Relaxed structures from a DFT study of O on As's site next to a vacancy of Ga in GaAs (F-43m)

They can include metastable forms and reference structures, such as a clean host or a free molecule. Learned potentials proposed many of the starting structures, and made any amorphous part.

A periodic cell (As127Ga127O, net moment 2 μB), relaxed in HSE06:
255
Lattice="-11.367 11.367 11.367 11.367 -11.367 11.367 11.367 11.367 -11.367" pbc="T T T"
Ga 11.373 8.527 -8.524
Ga 8.527 11.373 -8.524
As 12.792 7.103 -7.102
As 9.944 9.944 -7.103
As 7.103 12.791 -7.102
Ga 11.369 5.685 -5.678
Ga 8.522 8.521 -5.68
Ga 5.685 11.369 -5.678
As 9.945 7.103 -4.257
As 7.103 9.944 -4.257
As 12.792 4.278 -4.247
As 4.278 12.792 -4.247
Ga 11.366 2.851 -2.836
Ga 8.517 5.68 -2.841
Ga 14.21 5.708 -2.816
Ga 5.68 8.517 -2.841
Ga 11.368 8.528 -2.833
Ga 2.851 11.366 -2.836
Ga 8.528 11.368 -2.833
Ga 5.709 14.21 -2.816
As 12.786 1.425 -1.42
As 4.249 4.249 -1.44
As 9.944 4.276 -1.412
As 15.635 4.269 -1.419
As 7.107 7.107 -1.416
As 12.794 7.148 -1.377
As 4.277 9.944 -1.412
As 9.951 9.951 -1.411
As 1.425 12.786 -1.42
As 7.149 12.794 -1.377
As 4.269 15.635 -1.419
Ga 11.361 0.002 -0.002
Ga 2.833 2.833 -0.008
Ga 8.499 2.843 -0.025
Ga 14.21 2.846 -0.001
Ga 5.678 5.678 -0.014
Ga 11.367 5.708 0.02
Ga 2.843 8.499 -0.025
Ga 8.53 8.53 0.013
Ga 0.002 11.361 -0.002
Ga 5.708 11.367 0.02
Ga 2.846 14.21 -0.001
As 1.423 -1.42 1.419
As 12.783 -1.417 1.422
As 18.473 -1.415 1.425
As -1.42 1.423 1.419
As 4.261 1.42 1.416
As 9.93 1.425 1.406
As 15.631 1.424 1.42
As 1.42 4.261 1.416
As 7.102 4.268 1.415
As 12.787 4.268 1.423
As 4.268 7.102 1.415
As 1.425 9.93 1.406
As -1.417 12.783 1.422
As 4.268 12.787 1.423
As 1.424 15.631 1.42
As -1.415 18.473 1.425
As 9.958 7.142 1.454
As 7.142 9.958 1.454
Ga 11.371 -2.844 2.846
Ga 17.056 -2.831 2.846
Ga 2.848 -0.007 2.841
Ga 8.52 -0.001 2.832
Ga 14.208 0.003 2.842
Ga -0.007 2.848 2.841
Ga 5.684 2.843 2.837
Ga 11.36 2.843 2.835
Ga 17.051 2.846 2.841
Ga 2.843 5.684 2.837
Ga 8.529 5.695 2.842
Ga -0.001 8.52 2.832
Ga 5.695 8.529 2.842
Ga -2.843 11.371 2.846
Ga 2.843 11.36 2.835
Ga 0.003 14.208 2.842
Ga -2.831 17.055 2.846
Ga 2.846 17.051 2.841
Ga 14.2 5.692 2.851
Ga 11.35 8.594 2.923
Ga 8.595 11.35 2.923
Ga 5.692 14.2 2.851
As 4.278 -1.437 4.258
As 9.943 -1.421 4.26
As 15.628 -1.417 4.267
As 1.42 1.42 4.259
As 7.103 1.419 4.259
As 12.787 1.424 4.264
As -1.437 4.278 4.258
As 4.264 4.264 4.259
As 9.947 4.265 4.26
As 15.628 4.268 4.264
As 1.419 7.103 4.259
As 7.112 7.112 4.266
As 12.781 7.114 4.269
As -1.421 9.943 4.26
As 4.265 9.946 4.26
As 1.424 12.787 4.264
As 7.114 12.781 4.269
As -1.417 15.628 4.267
As 4.268 15.628 4.264
As 10.019 10.019 4.428
Ga 8.528 -2.85 5.683
Ga 2.851 -2.847 5.684
Ga 14.205 -2.844 5.68
Ga -0.001 -0.001 5.684
Ga 5.685 -0.005 5.681
Ga 11.366 0 5.684
Ga 2.841 2.841 5.681
Ga 8.527 2.841 5.678
Ga 14.215 2.843 5.691
Ga -2.847 2.851 5.684
Ga -0.005 5.685 5.681
Ga 5.687 5.687 5.683
Ga 11.362 5.691 5.689
Ga -2.85 8.528 5.683
Ga 2.841 8.527 5.678
Ga 8.542 8.542 5.694
Ga 14.13 8.592 5.699
Ga 0 11.366 5.684
Ga 5.691 11.362 5.689
Ga 8.592 14.13 5.699
Ga -2.843 14.205 5.68
Ga 2.843 14.215 5.691
As 12.628 10.014 7.035
As 10.014 12.628 7.036
As 4.276 -4.271 7.106
As 9.951 -4.272 7.099
As 15.621 -4.275 7.097
As 1.424 -1.424 7.105
As 7.103 -1.427 7.106
As 12.791 -1.421 7.108
As -1.424 1.423 7.105
As 4.262 1.416 7.101
As 9.944 1.42 7.107
As -4.271 4.276 7.106
As 1.416 4.261 7.101
As 7.106 4.258 7.099
As 12.79 4.265 7.104
As -1.427 7.103 7.106
As 4.258 7.106 7.099
As 9.933 7.092 7.117
As 1.42 9.944 7.107
As 7.092 9.933 7.117
As -4.272 9.951 7.099
As -1.421 12.791 7.108
As 4.265 12.79 7.104
As -4.275 15.621 7.097
Ga 14.196 -5.758 8.452
Ga 8.53 -5.696 8.52
Ga 11.368 -2.85 8.522
Ga 5.68 -2.842 8.534
Ga 2.838 0.004 8.527
Ga 8.522 -0.003 8.529
Ga 0.004 2.838 8.527
Ga 5.689 2.837 8.514
Ga 11.373 2.841 8.523
Ga -2.842 5.68 8.534
Ga 2.837 5.688 8.514
Ga 8.522 5.674 8.528
Ga 14.209 5.694 8.521
Ga -5.696 8.53 8.52
Ga -0.003 8.521 8.529
Ga 5.674 8.522 8.528
Ga 11.355 8.54 8.51
Ga -2.85 11.368 8.522
Ga 2.841 11.373 8.523
Ga 8.54 11.355 8.51
Ga -5.758 14.196 8.452
Ga 5.694 14.209 8.521
As 9.958 -7.137 9.909
As 7.107 -4.267 9.944
As 12.794 -4.306 9.902
As 9.945 -1.427 9.947
As 4.278 4.278 9.921
As 9.951 4.258 9.945
As -4.267 7.106 9.944
As 7.106 7.106 9.944
As 12.785 7.111 9.939
As -1.427 9.944 9.947
As -7.137 9.957 9.908
As 4.258 9.951 9.945
As -4.306 12.794 9.902
As 7.111 12.785 9.939
As 4.254 -1.413 9.958
As 1.424 1.424 9.953
As 7.097 1.421 9.953
As -1.413 4.254 9.958
As 1.421 7.097 9.953
As 9.933 9.933 9.959
Ga 11.367 -5.703 11.343
Ga 2.868 2.868 11.337
Ga -5.703 11.367 11.343
Ga 8.529 -8.525 11.356
Ga 5.677 -5.669 11.373
Ga 2.829 -2.769 11.442
Ga 8.517 -2.842 11.371
Ga 0.002 0.002 11.384
Ga 5.67 0.002 11.38
Ga -2.769 2.829 11.442
Ga 8.536 2.837 11.362
Ga -5.669 5.677 11.373
Ga 0.002 5.67 11.38
Ga 5.691 5.691 11.359
Ga 11.367 5.687 11.364
Ga -8.525 8.529 11.356
Ga -2.842 8.517 11.371
Ga 2.837 8.536 11.362
Ga 8.522 8.522 11.376
Ga 5.687 11.367 11.364
Ga 11.362 11.361 11.36
As 7.102 -7.098 12.783
As 9.944 -4.271 12.774
As 4.249 -4.244 12.802
As 7.092 -1.413 12.796
As 4.262 1.467 12.788
As -4.244 4.249 12.802
As 1.467 4.262 12.788
As 7.129 4.278 12.772
As -7.098 7.102 12.783
As -1.413 7.092 12.796
As 4.278 7.129 12.772
As -4.271 9.944 12.774
As 1.413 -1.306 12.901
As -1.306 1.413 12.901
Ga 8.5 -5.659 14.207
Ga 5.609 -2.769 14.221
Ga 5.714 2.868 14.183
Ga -2.769 5.609 14.221
Ga 2.868 5.714 14.183
Ga -5.659 8.499 14.207
Ga 2.725 0.304 14.325
Ga 0.305 2.725 14.325
O 1.771 1.771 15.28
As 7.061 -4.219 15.623
As 4.149 -1.306 15.637
As 7.097 1.424 15.626
As -1.306 4.149 15.637
As 4.262 4.262 15.583
As -4.219 7.061 15.623
As 1.424 7.097 15.626
As 7.097 7.097 15.63
Ga 2.725 2.725 16.746
Ga 5.667 0.002 17.048
Ga 0.002 5.667 17.048
Ga 5.671 5.671 17.048
Ga 5.664 -5.66 17.05
Ga -5.66 5.664 17.05
As 4.15 1.414 18.356
As 1.414 4.15 18.356
As 4.231 -4.226 18.46
As -4.225 4.231 18.46
Ga 2.763 -0.015 19.824
Ga -0.015 2.763 19.824
As 1.414 1.414 21.303

A periodic cell (As127Ga127O, charge -1, net moment 1 μB), relaxed in HSE06:
255
Lattice="-11.367 11.367 11.367 11.367 -11.367 11.367 11.367 11.367 -11.367" pbc="T T T"
Ga 11.364 8.527 -8.527
Ga 8.527 11.361 -8.523
As 12.787 7.108 -7.105
As 9.934 9.932 -7.098
As 7.11 12.786 -7.099
Ga 11.363 5.685 -5.684
Ga 8.5 8.499 -5.683
Ga 5.691 11.364 -5.675
Ga 11.364 11.357 -5.674
As 12.787 4.266 -4.261
As 9.939 7.102 -4.26
As 7.113 9.945 -4.25
As 18.447 4.28 -4.249
As 4.28 12.792 -4.248
Ga 8.508 5.675 -2.854
Ga 5.681 8.515 -2.851
Ga 17.038 2.841 -2.838
Ga 14.199 5.696 -2.831
Ga 11.361 8.524 -2.824
Ga 2.847 11.369 -2.84
Ga 8.551 11.357 -2.812
Ga 5.713 14.207 -2.816
As 12.785 1.42 -1.422
As 4.252 4.254 -1.439
As 9.937 4.263 -1.429
As 15.623 4.261 -1.421
As 7.102 7.103 -1.426
As 12.793 7.118 -1.406
As 4.269 9.944 -1.423
As 9.98 9.959 -1.379
As 1.422 12.791 -1.422
As 7.151 12.792 -1.377
As 4.267 15.639 -1.428
Ga 0.006 0.006 -0.007
Ga 2.837 2.836 -0.007
Ga 8.498 2.842 -0.03
Ga 14.202 2.845 0.003
Ga 19.887 2.84 0.007
Ga 0.002 5.689 0.007
Ga 5.681 5.677 -0.013
Ga 11.359 5.696 -0.006
Ga 17.043 5.684 0
Ga 2.845 8.521 -0.006
Ga 8.536 8.523 -0.006
Ga -0.003 11.374 0.003
Ga 5.695 11.367 0.003
Ga 2.843 14.216 -0.004
As -1.418 1.417 1.422
As 4.262 1.42 1.417
As 9.929 1.426 1.404
As 15.634 1.421 1.417
As 1.425 4.261 1.422
As 7.1 4.264 1.416
As 12.784 4.27 1.419
As 18.469 4.262 1.423
As -1.419 7.108 1.423
As 4.268 7.102 1.418
As 9.948 7.114 1.425
As 15.618 7.103 1.394
As 1.421 9.943 1.417
As 7.117 9.95 1.423
As 4.264 12.791 1.418
As 1.417 15.647 1.404
Ga 11.439 8.591 2.735
Ga 11.368 -2.843 2.846
Ga 2.844 -0.001 2.843
Ga 8.521 0.004 2.837
Ga 14.211 0.001 2.84
Ga 0.005 2.838 2.845
Ga 5.682 2.845 2.84
Ga 11.361 2.847 2.831
Ga 17.053 2.841 2.847
Ga -2.838 5.681 2.841
Ga 2.848 5.683 2.844
Ga 8.53 5.694 2.834
Ga 14.214 5.697 2.839
Ga 0.002 8.524 2.847
Ga 5.695 8.529 2.838
Ga 2.842 11.366 2.84
Ga 8.548 11.37 2.843
Ga -0.004 14.215 2.831
Ga 5.686 14.208 2.846
Ga 2.839 17.055 2.837
As 12.767 7.116 4.231
As 10.063 10.04 4.233
As 4.265 -1.422 4.265
As 9.943 -1.416 4.26
As 15.634 -1.421 4.263
As 1.424 1.418 4.27
As 7.101 1.423 4.262
As 12.788 1.425 4.259
As -1.417 4.259 4.268
As 4.277 4.275 4.269
As 9.943 4.265 4.258
As 15.63 4.263 4.262
As 1.424 7.099 4.268
As 7.146 7.146 4.266
As -1.42 9.946 4.262
As 4.264 9.943 4.263
As 1.418 12.788 4.259
As 7.111 12.793 4.262
As -1.422 15.633 4.258
As 4.259 15.633 4.26
Ga 5.669 -5.67 5.687
Ga 11.339 -5.654 5.703
Ga 2.834 -2.835 5.691
Ga 8.512 -2.826 5.687
Ga 14.203 -2.843 5.676
Ga 5.678 0.008 5.691
Ga 11.365 0.006 5.683
Ga -2.833 2.837 5.695
Ga 2.852 2.845 5.693
Ga 8.525 2.846 5.683
Ga 14.218 2.843 5.689
Ga 0.006 5.676 5.695
Ga 5.711 5.71 5.684
Ga 11.379 5.693 5.663
Ga -2.847 8.527 5.68
Ga 2.846 8.519 5.692
Ga 8.605 8.603 5.659
Ga 0 11.359 5.689
Ga 5.686 11.374 5.676
Ga -2.85 14.198 5.663
Ga 2.837 14.211 5.682
As 4.257 -4.252 7.112
As 15.622 -4.275 7.089
As 9.929 -4.238 7.118
As 1.42 -1.419 7.118
As 7.095 -1.414 7.112
As 12.791 -1.416 7.102
As -1.411 1.419 7.122
As 4.261 1.423 7.118
As 9.943 1.423 7.106
As -4.257 4.266 7.111
As 1.424 4.253 7.122
As 7.108 4.27 7.107
As 12.789 4.267 7.098
As -1.424 7.099 7.111
As 4.264 7.096 7.117
As 9.96 7.123 7.082
As 1.418 9.929 7.119
As -4.288 9.959 7.074
As 7.118 9.954 7.089
As -1.424 12.788 7.098
As 4.258 12.785 7.101
As -4.281 15.616 7.082
Ga 11.377 8.598 8.443
Ga -5.756 14.2 8.443
Ga 11.343 -8.5 8.542
Ga 8.512 -5.67 8.535
Ga 14.204 -5.697 8.503
Ga 5.665 -2.822 8.547
Ga 11.368 -2.829 8.529
Ga 8.514 0.01 8.536
Ga 5.685 2.848 8.543
Ga 11.367 2.848 8.522
Ga -2.829 5.671 8.543
Ga 8.534 5.701 8.513
Ga 14.21 5.7 8.507
Ga -5.688 8.53 8.506
Ga 5.695 8.528 8.516
Ga -2.857 11.367 8.508
Ga 2.84 11.363 8.527
Ga 8.54 11.372 8.503
Ga -0.005 14.209 8.522
Ga 2.846 -0.004 8.558
Ga 0.031 2.811 8.564
Ga 2.852 5.659 8.555
Ga 0.003 8.496 8.551
As 12.788 -4.271 9.934
As 9.948 -1.413 9.946
As 9.947 4.273 9.938
As -4.263 7.106 9.938
As 7.106 7.108 9.941
As 12.784 7.15 9.898
As -1.43 9.943 9.939
As 4.265 9.94 9.944
As -7.109 9.951 9.931
As 9.956 9.957 9.928
As -4.308 12.793 9.898
As 7.113 12.789 9.934
As 9.932 -7.089 9.964
As 7.097 -4.255 9.952
As 4.261 -1.419 9.978
As 1.441 1.401 10.001
As 7.091 1.417 9.961
As -1.401 4.243 9.969
As 4.251 4.23 9.988
As 1.417 7.058 9.99
Ga 11.368 5.712 11.337
Ga 2.774 -2.772 11.432
Ga 8.525 -2.834 11.367
Ga 5.615 0.069 11.432
Ga -2.756 2.819 11.446
Ga 8.513 2.85 11.361
Ga 0.024 5.598 11.446
Ga -5.672 5.678 11.366
Ga 5.686 5.673 11.361
Ga -8.525 8.529 11.354
Ga -2.836 8.514 11.366
Ga 2.843 8.514 11.37
Ga 8.532 8.529 11.354
Ga -5.686 11.367 11.354
Ga -0.007 11.367 11.363
Ga 5.689 11.365 11.361
Ga 0.122 -0.093 11.479
Ga 2.935 2.721 11.478
As 7.107 -1.409 12.761
As 9.94 1.426 12.786
As -4.247 4.252 12.793
As 7.096 4.262 12.792
As -7.102 7.104 12.78
As -1.41 7.089 12.793
As 4.26 7.093 12.79
As 9.945 7.109 12.783
As -9.945 9.947 12.784
As -4.262 9.944 12.78
As 1.419 9.946 12.785
As 7.107 9.942 12.785
As -1.297 1.395 12.891
As 1.448 4.14 12.891
As 1.626 -1.296 12.987
As 4.138 1.217 12.987
Ga 5.619 2.77 14.102
Ga 5.69 -2.847 14.158
Ga 8.512 -0.005 14.206
Ga -2.828 5.67 14.212
Ga 2.84 5.661 14.211
Ga 8.515 5.679 14.201
Ga -5.681 8.524 14.207
Ga 5.68 8.514 14.205
Ga 0.124 2.719 14.492
As 7.103 -4.261 15.623
As 4.273 -1.43 15.557
As 7.094 1.442 15.599
As 4.17 4.147 15.6
As -4.256 7.099 15.631
As 1.417 7.099 15.63
As 7.063 7.064 15.632
As -1.415 4.258 15.666
O 1.071 1.772 15.972
Ga 0.113 0.296 16.905
Ga 2.546 2.73 16.905
Ga 5.682 -5.677 17.047
Ga 2.826 -2.808 16.98
Ga 5.65 0.016 16.98
Ga 5.607 5.605 17.026
Ga -2.871 2.87 17.07
As 4.251 -4.236 18.441
As 1.423 -1.305 18.351
As 4.148 1.42 18.351
As -1.417 1.463 18.457
As 1.379 4.259 18.457
Ga 2.842 0.001 19.864
As 1.418 1.424 21.297

A periodic cell (As127Ga127O, charge -2), relaxed in HSE06:
255
Lattice="-11.367 11.367 11.367 11.367 -11.367 11.367 11.367 11.367 -11.367" pbc="T T T"
As 12.79 7.102 -7.104
As 9.942 9.941 -7.107
As 7.102 12.79 -7.104
Ga 11.369 5.684 -5.678
Ga 8.52 8.519 -5.682
Ga 5.684 11.369 -5.678
Ga 11.364 11.363 -5.684
As 9.942 7.101 -4.256
As 7.101 9.942 -4.256
As 12.786 9.944 -4.259
As 9.945 12.785 -4.259
As 12.792 4.275 -4.246
As 4.276 12.792 -4.246
Ga 11.363 2.844 -2.84
Ga 17.063 2.847 -2.835
Ga 8.509 5.673 -2.845
Ga 14.205 5.711 -2.81
Ga 5.673 8.509 -2.845
Ga 11.363 8.528 -2.826
Ga 2.844 11.363 -2.84
Ga 8.528 11.363 -2.826
Ga 5.711 14.205 -2.81
Ga 2.848 17.063 -2.835
As 12.787 1.423 -1.419
As 4.239 4.239 -1.442
As 9.941 4.264 -1.422
As 15.628 4.271 -1.412
As 7.098 7.098 -1.423
As 12.789 7.147 -1.373
As 4.265 9.94 -1.422
As 9.947 9.947 -1.403
As 1.423 12.787 -1.419
As 7.147 12.789 -1.373
As 4.271 15.627 -1.412
Ga 11.361 0.002 -0.001
Ga 17.06 0.012 -0.011
Ga 2.809 2.809 -0.029
Ga 8.493 2.838 -0.028
Ga 14.204 2.851 0.008
Ga 5.667 5.667 -0.021
Ga 11.354 5.697 0.014
Ga 2.838 8.492 -0.028
Ga 8.518 8.518 0.015
Ga 0.002 11.361 -0.001
Ga 5.697 11.354 0.014
Ga 2.851 14.203 0.008
Ga 0.012 17.06 -0.011
As 12.785 -1.419 1.421
As 4.255 1.416 1.411
As 9.929 1.425 1.407
As 15.629 1.423 1.421
As 1.416 4.255 1.411
As 7.095 4.26 1.412
As 12.783 4.272 1.428
As 4.261 7.095 1.412
As 9.954 7.12 1.435
As 15.606 7.124 1.444
As 1.425 9.929 1.407
As 7.12 9.953 1.435
As -1.419 12.785 1.421
As 4.272 12.783 1.428
As 1.423 15.629 1.421
As 7.125 15.606 1.444
Ga 11.373 -2.848 2.847
Ga 17.06 -2.83 2.837
Ga 2.844 -0.013 2.833
Ga 8.523 -0.004 2.838
Ga 14.206 0.006 2.843
Ga 19.894 0.007 2.835
Ga -0.013 2.844 2.833
Ga 5.675 2.836 2.832
Ga 11.354 2.849 2.839
Ga 17.042 2.851 2.846
Ga 2.837 5.675 2.832
Ga 8.518 5.696 2.835
Ga -0.004 8.523 2.838
Ga 5.696 8.518 2.835
Ga -2.848 11.373 2.847
Ga 2.85 11.354 2.839
Ga 0.006 14.206 2.843
Ga 2.851 17.042 2.846
Ga -2.83 17.06 2.837
Ga 0.007 19.894 2.835
Ga 14.176 5.712 2.874
Ga 11.258 8.6 2.945
Ga 8.601 11.258 2.945
Ga 5.712 14.176 2.874
As 4.276 -1.438 4.258
As 9.945 -1.425 4.264
As 15.629 -1.419 4.265
As 1.417 1.417 4.257
As 7.102 1.42 4.26
As 12.784 1.426 4.266
As -1.438 4.275 4.258
As 4.262 4.262 4.26
As 9.945 4.273 4.262
As 15.622 4.272 4.267
As 1.42 7.102 4.26
As 7.118 7.118 4.27
As 12.774 7.144 4.275
As -1.425 9.944 4.264
As 4.273 9.944 4.262
As 1.426 12.784 4.266
As 7.145 12.774 4.275
As -1.419 15.629 4.265
As 4.272 15.622 4.267
As 10.106 10.105 4.449
Ga 8.598 8.598 5.613
Ga 5.697 -5.698 5.696
Ga 8.528 -2.858 5.687
Ga 2.844 -2.844 5.687
Ga 14.203 -2.848 5.677
Ga 5.684 -0.006 5.681
Ga 11.364 0 5.686
Ga -2.844 2.844 5.687
Ga 2.839 2.839 5.677
Ga 8.527 2.848 5.676
Ga 14.211 2.849 5.696
Ga -5.698 5.697 5.696
Ga -0.006 5.684 5.681
Ga 5.693 5.693 5.671
Ga 11.364 5.716 5.686
Ga -2.858 8.528 5.687
Ga 2.848 8.527 5.676
Ga 0 11.364 5.686
Ga 5.716 11.363 5.686
Ga -2.848 14.203 5.677
Ga 2.85 14.211 5.696
Ga 14.105 8.6 5.792
Ga 8.601 14.105 5.792
As 12.601 10.105 6.944
As 10.106 12.6 6.944
As 4.265 -4.263 7.109
As 9.947 -4.281 7.103
As 15.614 -4.282 7.096
As 7.101 -1.428 7.108
As 12.786 -1.425 7.105
As 4.262 1.418 7.102
As 9.942 1.423 7.108
As -4.263 4.264 7.109
As 1.418 4.262 7.102
As 7.111 4.269 7.1
As 12.788 4.273 7.105
As -1.428 7.101 7.108
As 4.269 7.111 7.1
As 9.948 7.134 7.101
As -4.281 9.947 7.103
As 1.423 9.941 7.108
As 7.134 9.948 7.101
As -1.425 12.785 7.105
As 4.273 12.788 7.105
As -4.282 15.614 7.096
Ga 14.182 -5.774 8.445
Ga -5.774 14.182 8.445
Ga 8.518 -5.7 8.532
Ga 11.363 -2.858 8.521
Ga 5.673 -2.839 8.54
Ga 2.836 0.006 8.531
Ga 8.52 -0.002 8.53
Ga 0.006 2.836 8.531
Ga 5.693 2.845 8.513
Ga 11.374 2.848 8.523
Ga -2.839 5.673 8.54
Ga 2.846 5.693 8.513
Ga 8.546 5.706 8.504
Ga -5.699 8.518 8.532
Ga -0.002 8.519 8.53
Ga 5.707 8.546 8.504
Ga 11.436 8.598 8.452
Ga -2.858 11.363 8.521
Ga 2.848 11.374 8.523
Ga 8.598 11.436 8.452
As 9.954 -7.119 9.93
As 12.789 -4.311 9.903
As 9.942 -1.428 9.949
As 4.277 4.277 9.926
As 9.95 4.269 9.939
As 7.115 7.115 9.935
As 12.78 7.118 9.932
As -1.428 9.942 9.948
As 9.948 9.948 9.915
As -7.119 9.953 9.93
As 4.269 9.95 9.939
As -4.311 12.789 9.903
As 7.118 12.78 9.932
As 7.098 -4.261 9.951
As 4.247 -1.413 9.964
As 1.422 1.422 9.958
As 7.094 1.422 9.956
As -1.413 4.247 9.965
As -4.261 7.098 9.951
As 1.422 7.094 9.956
Ga 2.864 2.864 11.347
Ga 8.546 8.546 11.343
Ga 11.364 11.363 11.334
Ga 8.518 -8.52 11.354
Ga 5.667 -5.664 11.383
Ga 11.354 -5.698 11.353
Ga 8.51 -2.839 11.377
Ga 0.001 0.001 11.4
Ga 5.663 0.005 11.387
Ga 8.537 2.845 11.357
Ga -5.664 5.667 11.383
Ga 0.006 5.663 11.387
Ga 5.699 5.699 11.351
Ga -8.519 8.518 11.354
Ga -2.839 8.509 11.377
Ga 2.846 8.537 11.357
Ga -5.698 11.354 11.353
Ga 2.815 -2.763 11.457
Ga -2.762 2.815 11.457
As 9.945 -9.946 12.777
As 7.095 -7.096 12.789
As 9.941 -4.263 12.785
As 7.085 -1.413 12.803
As 4.248 1.455 12.802
As 1.455 4.248 12.802
As 7.124 4.277 12.773
As -7.096 7.095 12.789
As -1.413 7.085 12.803
As 4.277 7.123 12.773
As 9.95 7.111 12.78
As -9.946 9.944 12.777
As -4.263 9.94 12.785
As 7.111 9.95 12.78
As 1.389 -1.329 12.915
As -1.328 1.389 12.915
Ga 8.493 -5.656 14.212
Ga 5.593 -2.763 14.235
Ga 5.703 2.864 14.186
Ga -2.762 5.593 14.235
Ga 2.864 5.703 14.186
Ga -5.656 8.492 14.212
Ga 2.705 0.278 14.345
Ga 0.279 2.704 14.345
O 1.768 1.767 15.282
As 7.056 -4.22 15.628
As 7.092 1.422 15.628
As 4.248 4.248 15.595
As -4.22 7.056 15.628
As 1.422 7.092 15.628
As 7.094 7.094 15.628
As 4.135 -1.329 15.661
As -1.328 4.135 15.661
Ga 2.705 2.704 16.771
Ga 5.65 0.001 17.049
Ga 0.001 5.65 17.049
Ga 5.663 5.663 17.044
As 4.135 1.389 18.378
As 1.389 4.135 18.378
As 4.248 -4.247 18.463
As -4.247 4.248 18.463
Ga 2.738 -0.109 19.816
Ga -0.109 2.738 19.816
As 1.407 1.407 21.272
